Relaxed point defects in HfTi2Mo3C6 (R3m)

Each is one defect in a periodic cell, named by the atoms that it adds and removes. Nearby atoms may have rearranged, and its site needn't be the most stable one. Unless it was free, the lattice is the bulk crystal's, which may come from another functional.

Cu in place of one Hf atom (C54CuHf8Mo27Ti18), relaxed in r2SCAN:
108
Lattice="-4.5672 7.9107 0 0 15.8213 0 7.612 20.2161 -15.7115" pbc="T T T"
Cu 3.044 28.126 -15.384
C 6.085 24.608 -14.352
C 4.571 32.519 -14.352
C 3.044 35.163 -14.352
C 4.575 27.243 -14.295
C 3.044 29.894 -14.295
C 6.078 29.878 -14.348
C 6.081 35.154 -14.295
C 4.578 37.789 -14.348
C 3.045 40.444 -14.348
Ti 6.093 21.092 -13.079
Ti 4.57 23.734 -13.092
Ti 3.044 26.373 -13.079
Ti 6.085 26.371 -13.109
Ti 4.563 29.003 -13.079
Ti 3.044 31.638 -13.109
Ti 6.085 31.644 -13.092
Ti 4.57 34.281 -13.109
Ti 3.044 36.912 -13.092
C 4.562 20.214 -11.819
C 3.045 22.853 -11.826
C 1.518 25.486 -11.819
C 4.572 25.486 -11.819
C 3.045 28.127 -11.82
C 1.521 30.77 -11.819
C 4.569 30.77 -11.819
C 3.045 33.401 -11.822
C 1.529 36.035 -11.819
Mo 4.569 16.7 -10.565
Mo 3.045 19.339 -10.565
Mo 1.524 21.975 -10.568
Mo 4.566 21.975 -10.568
Mo 3.045 24.609 -10.568
Mo 1.521 27.247 -10.566
Mo 4.569 27.247 -10.566
Mo 3.045 29.887 -10.566
Mo 1.522 32.521 -10.565
C 3.046 17.58 -9.167
C 1.524 20.217 -9.167
C 0.001 22.854 -9.167
C 3.046 22.854 -9.167
C 1.523 25.489 -9.167
C 0 28.128 -9.167
C 3.046 28.127 -9.17
C 1.523 30.765 -9.167
C 0.001 33.4 -9.167
Mo 3.046 14.064 -7.784
Mo 1.523 16.701 -7.784
Mo 0.001 19.338 -7.784
Mo 3.046 19.338 -7.783
Mo 1.524 21.975 -7.784
Mo 0.001 24.611 -7.783
Mo 3.046 24.612 -7.785
Mo 1.524 27.249 -7.784
Mo 0.001 29.885 -7.785
C 3.045 12.305 -6.511
C 1.523 14.942 -6.51
C 0 17.58 -6.51
C 3.046 17.58 -6.509
C 1.523 20.216 -6.511
C 0.001 22.854 -6.511
C 3.045 22.853 -6.51
C 1.523 25.49 -6.51
C 0.001 28.127 -6.51
Ti 1.523 13.185 -5.244
Ti -0.001 15.821 -5.242
Ti -1.522 18.458 -5.244
Ti 1.522 18.458 -5.244
Ti 0 21.095 -5.248
Ti -1.523 23.731 -5.244
Ti 1.522 23.732 -5.244
Ti 0 26.369 -5.241
Ti -1.523 29.006 -5.244
C 1.522 6.152 -3.989
C 0 8.792 -3.985
C -1.521 11.426 -3.985
C 1.521 11.426 -3.985
C 0 14.058 -3.989
C -1.527 16.703 -3.989
C 1.527 16.703 -3.989
C 0 19.338 -3.989
C -1.522 21.974 -3.989
Mo 0 7.032 -2.694
Mo -1.518 9.671 -2.696
Mo -3.044 12.305 -2.694
Mo 0 12.299 -2.696
Mo -1.518 14.945 -2.698
Mo -3.051 17.582 -2.696
Mo 0 17.574 -2.699
Mo -1.523 20.216 -2.695
Mo -3.05 22.856 -2.699
C -3.085 8.767 -1.452
C 0 14.109 -1.451
C -1.483 16.677 -1.451
C -0.001 3.502 -1.427
C -1.535 6.159 -1.427
C -0.001 8.781 -1.423
C -1.53 11.43 -1.423
C -3.034 14.07 -1.427
C -3.039 19.341 -1.423
Hf -0.001 5.273 -0.036
Hf -1.581 7.911 -0.034
Hf -3.074 10.496 -0.034
Hf -0.001 10.547 -0.021
Hf -1.493 13.234 -0.033
Hf -2.987 15.822 -0.033
Hf -1.495 18.407 -0.034
Hf -3.075 21.144 -0.034

Cu in place of one Ti atom (C54CuHf9Mo27Ti17), relaxed in r2SCAN:
108
Lattice="-4.5672 7.9107 0 0 15.8213 0 7.612 20.2161 -15.7115" pbc="T T T"
C 6.09 24.611 -14.339
C 4.568 27.247 -14.338
C 3.044 29.885 -14.338
C 6.09 29.885 -14.339
C 4.567 32.522 -14.339
C 3.045 35.158 -14.339
C 6.089 35.158 -14.338
C 4.567 37.795 -14.339
C 3.045 40.432 -14.339
Ti 6.089 21.096 -13.083
Ti 4.567 23.732 -13.081
Ti 3.045 26.368 -13.083
Ti 6.089 26.368 -13.084
Ti 4.567 29.006 -13.083
Ti 3.044 31.643 -13.084
Ti 6.09 31.642 -13.084
Ti 4.567 34.279 -13.084
Ti 3.045 36.917 -13.084
C 4.567 20.216 -11.821
C 3.045 22.853 -11.82
C 1.522 25.49 -11.821
C 4.567 25.489 -11.82
C 3.044 28.126 -11.822
C 1.522 30.764 -11.82
C 4.567 30.765 -11.822
C 3.045 33.4 -11.821
C 1.523 36.037 -11.822
Mo 4.568 16.7 -10.569
Mo 3.045 19.338 -10.569
Mo 1.521 21.973 -10.567
Mo 4.568 21.974 -10.563
Mo 3.045 24.611 -10.563
Mo 1.523 27.248 -10.569
Mo 4.568 27.25 -10.567
Mo 3.047 29.884 -10.567
Mo 1.523 32.522 -10.564
C 3.045 17.579 -9.175
C 1.522 20.218 -9.171
C 0.001 22.852 -9.171
C 3.042 22.852 -9.167
C 1.524 25.49 -9.175
C 0.001 28.128 -9.175
C 3.047 28.128 -9.172
C 1.526 30.762 -9.167
C 0.001 33.405 -9.167
Mo 3.048 14.062 -7.784
Mo 1.523 16.7 -7.78
Mo 0 19.34 -7.784
Mo 3.053 19.333 -7.788
Mo 1.52 21.973 -7.785
Mo 0 24.62 -7.788
Mo 3.045 24.611 -7.78
Mo 1.515 27.243 -7.788
Mo 0 29.885 -7.78
C 3.033 12.299 -6.538
C 1.53 14.937 -6.503
C 0 17.589 -6.503
C 3.045 17.58 -6.514
C 1.533 20.21 -6.537
C 3.036 22.848 -6.503
C 0 22.865 -6.537
C 1.521 25.49 -6.514
C -0.001 28.125 -6.514
Cu -0.002 21.094 -5.257
Ti 1.561 13.185 -5.24
Ti 0 15.821 -5.24
Ti -1.502 18.492 -5.24
Ti 1.502 18.491 -5.24
Ti -1.504 23.698 -5.24
Ti 1.503 23.697 -5.24
Ti 0 26.369 -5.241
Ti -1.562 29.006 -5.24
C 1.529 6.157 -3.952
C 0 8.779 -3.989
C -1.532 11.431 -3.989
C 1.531 11.431 -3.989
C 0 14.063 -3.977
C -1.523 16.701 -3.977
C 1.523 16.7 -3.977
C 0 19.329 -3.953
C -1.529 21.978 -3.953
Mo 0 7.032 -2.692
Mo -1.521 9.669 -2.688
Mo -3.045 12.305 -2.692
Mo 0 12.304 -2.688
Mo -1.513 14.948 -2.68
Mo -3.046 17.58 -2.688
Mo 0 17.569 -2.679
Mo -1.522 20.216 -2.691
Mo -3.053 22.858 -2.679
C 0 3.513 -1.423
C -1.525 6.154 -1.423
C -3.043 8.79 -1.418
C 0 8.787 -1.424
C -1.524 11.428 -1.424
C -3.042 14.065 -1.423
C 0 14.062 -1.418
C -1.524 16.701 -1.418
C -3.043 19.338 -1.423
Hf 0 5.274 -0.027
Hf -1.523 7.91 -0.022
Hf -3.045 10.547 -0.022
Hf 0 10.547 -0.022
Hf -1.523 13.184 -0.022
Hf -3.045 15.821 -0.022
Hf 0 15.821 -0.019
Hf -1.523 18.458 -0.021
Hf -3.045 21.095 -0.021

Cu in place of one Mo atom (C54CuHf9Mo26Ti18), relaxed in r2SCAN:
108
Lattice="-4.5672 7.9107 0 0 15.8213 0 7.612 20.2161 -15.7115" pbc="T T T"
C 6.092 24.612 -14.329
C 4.571 27.247 -14.339
C 3.045 29.888 -14.339
C 6.092 29.886 -14.343
C 4.567 32.523 -14.339
C 3.046 35.158 -14.339
C 6.092 35.16 -14.337
C 4.571 37.799 -14.339
C 3.05 40.434 -14.339
Ti 6.092 21.097 -13.077
Ti 4.571 23.734 -13.059
Ti 3.047 26.37 -13.077
Ti 6.092 26.369 -13.06
Ti 4.569 29.006 -13.077
Ti 3.046 31.645 -13.06
Ti 6.092 31.645 -13.076
Ti 4.569 34.281 -13.078
Ti 3.048 36.917 -13.076
C 4.567 20.219 -11.827
C 3.046 22.854 -11.824
C 1.525 25.488 -11.827
C 4.573 25.489 -11.792
C 3.05 28.129 -11.827
C 1.525 30.769 -11.792
C 4.57 30.764 -11.825
C 3.044 33.4 -11.792
C 1.525 36.04 -11.825
Mo 4.581 16.708 -10.568
Mo 3.059 19.345 -10.568
Mo 1.524 21.975 -10.576
Mo 4.569 21.962 -10.568
Mo 3.036 24.618 -10.568
Mo 1.525 27.249 -10.571
Mo 4.558 27.256 -10.568
Mo 3.048 29.873 -10.568
Mo 1.525 32.523 -10.441
C 3.143 17.636 -9.239
C 1.525 20.219 -9.155
C 0.004 22.854 -9.155
C 3.047 22.854 -9.154
C 1.525 25.504 -9.179
C 4.476 25.546 -9.239
C 0.014 28.122 -9.179
C 3.037 28.122 -9.179
C 1.525 30.656 -9.239
Mo 3.044 14.051 -7.779
Mo -0.011 19.342 -7.779
Mo 3.06 19.343 -7.779
Mo 1.525 21.975 -7.784
Mo 0.013 24.621 -7.779
Mo 3.036 24.622 -7.779
Mo 1.525 27.249 -7.792
Mo 0.005 29.872 -7.779
Cu 1.521 16.7 -7.631
C 3.052 12.31 -6.51
C 1.524 14.888 -6.522
C -0.046 17.608 -6.522
C 3.094 17.608 -6.523
C 1.525 20.213 -6.508
C -0.001 22.857 -6.508
C 3.051 22.856 -6.508
C 1.524 25.486 -6.51
C -0.003 28.131 -6.51
Ti 0.001 15.822 -5.27
Ti 1.524 18.462 -5.268
Ti -1.518 23.732 -5.268
Ti 1.525 13.177 -5.23
Ti -1.527 18.464 -5.23
Ti 0.005 21.098 -5.237
Ti 1.525 23.73 -5.236
Ti 0.008 26.374 -5.23
Ti -1.523 29.009 -5.236
C 1.525 6.154 -3.986
C -0.001 8.79 -3.987
C -1.522 11.425 -3.987
C 1.524 11.428 -3.981
C 0.003 14.067 -3.987
C -1.518 16.701 -3.987
C 1.524 16.701 -4.007
C 0.004 19.336 -3.987
C -1.521 21.978 -3.987
Mo -0.001 7.035 -2.696
Mo -1.521 9.669 -2.696
Mo -3.043 12.303 -2.696
Mo 0 12.309 -2.694
Mo -1.517 14.946 -2.697
Mo -3.042 17.577 -2.694
Mo 0.003 17.58 -2.697
Mo -1.517 20.219 -2.694
Mo -3.043 22.855 -2.697
C 0.002 3.516 -1.423
C -1.521 6.155 -1.423
C -3.043 8.791 -1.428
C 0.001 8.791 -1.424
C -1.521 11.427 -1.424
C -3.043 14.064 -1.426
C 0.004 14.066 -1.424
C -1.518 16.702 -1.424
C -3.042 19.339 -1.427
Hf 0.002 5.275 -0.012
Hf -1.52 7.912 -0.016
Hf -3.043 10.549 -0.016
Hf 0.003 10.549 -0.015
Hf -1.52 13.185 -0.018
Hf -3.043 15.823 -0.018
Hf 0.004 15.823 -0.019
Hf -1.52 18.461 -0.011
Hf -3.041 21.096 -0.011

Cu in place of one C atom (C53CuHf9Mo27Ti18), relaxed in r2SCAN:
108
Lattice="-4.5672 7.9107 0 0 15.8213 0 7.612 20.2161 -15.7115" pbc="T T T"
C 6.092 24.612 -14.35
C 4.568 27.25 -14.348
C 3.047 29.885 -14.348
C 6.09 29.885 -14.345
C 4.57 32.523 -14.35
C 3.047 35.161 -14.35
C 6.093 35.16 -14.348
C 4.572 37.795 -14.345
C 3.047 40.437 -14.345
Ti 6.099 21.092 -13.087
Ti 4.567 23.732 -13.089
Ti 3.047 26.378 -13.087
Ti 6.099 26.366 -13.099
Ti 4.563 29.003 -13.085
Ti 6.093 31.643 -13.089
Ti 3.047 31.652 -13.099
Ti 4.562 34.277 -13.099
Ti 3.047 36.919 -13.089
C 4.577 25.47 -11.851
C 1.51 30.782 -11.851
C 4.549 20.218 -11.849
C 3.047 22.854 -11.81
C 1.515 25.473 -11.849
C 3.047 28.128 -11.77
C 4.583 30.782 -11.849
C 3.047 33.402 -11.836
C 1.546 36.042 -11.849
Mo 4.571 16.701 -10.574
Mo 3.047 19.34 -10.574
Mo 1.523 21.974 -10.573
Mo 4.571 21.974 -10.572
Mo 3.047 24.614 -10.572
Mo 1.429 27.194 -10.645
Mo 4.669 27.188 -10.647
Mo 3.044 30.003 -10.647
Mo 1.523 32.522 -10.575
C 3.048 17.581 -9.166
C 1.542 20.2 -9.168
C -0.004 22.879 -9.168
C 3.048 22.855 -9.167
C 1.503 25.486 -9.169
C -0.013 28.112 -9.169
Cu 3.054 28.132 -9.166
C 1.532 30.79 -9.169
C 0.028 33.395 -9.169
Mo 1.524 16.701 -7.775
Mo 3.047 19.339 -7.775
Mo 1.524 21.975 -7.78
Mo 0.003 24.612 -7.775
Mo 3.048 24.615 -7.779
Mo 0.005 29.885 -7.779
Mo 3.043 14.188 -7.701
Mo 0.107 19.273 -7.701
Mo 1.425 27.191 -7.703
C 3.047 12.307 -6.552
C 1.51 14.962 -6.476
C 0.011 17.559 -6.476
C 3.048 17.581 -6.488
C 1.546 20.219 -6.478
C 0.015 22.872 -6.478
C 3.047 22.854 -6.517
C 1.515 25.473 -6.478
C -0.019 28.129 -6.478
Ti 1.534 13.18 -5.245
Ti 0.001 15.822 -5.237
Ti -1.52 18.47 -5.245
Ti 1.53 18.456 -5.221
Ti -0.007 21.091 -5.249
Ti -1.52 23.74 -5.221
Ti 1.525 23.733 -5.238
Ti -0.004 26.367 -5.222
Ti -1.521 29.008 -5.238
C 1.52 6.151 -3.976
C 0.004 8.79 -3.971
C -1.521 11.43 -3.971
C 1.528 11.43 -3.975
C 0.006 14.061 -3.975
C -1.521 16.707 -3.975
C 1.523 16.7 -3.971
C -0.002 19.341 -3.976
C -1.52 21.971 -3.976
Mo 0.003 7.031 -2.686
Mo -1.52 9.67 -2.682
Mo -3.044 12.308 -2.686
Mo 0.004 12.308 -2.686
Mo -1.52 14.944 -2.688
Mo -3.041 17.581 -2.686
Mo 0 17.581 -2.685
Mo -1.52 20.217 -2.683
Mo -3.043 22.852 -2.685
C 0.002 3.516 -1.422
C -1.521 6.154 -1.422
C -3.043 8.791 -1.42
C 0.003 8.791 -1.42
C -1.519 11.428 -1.42
C -3.041 14.065 -1.423
C 0.002 14.064 -1.42
C -1.521 16.701 -1.42
C -3.043 19.338 -1.419
Hf 0.002 5.275 -0.022
Hf -1.521 7.913 -0.019
Hf -3.042 10.548 -0.019
Hf 0.003 10.549 -0.013
Hf -1.519 13.186 -0.019
Hf -3.042 15.824 -0.019
Hf 0.002 15.823 -0.022
Hf -1.52 18.458 -0.018
Hf -3.044 21.097 -0.018
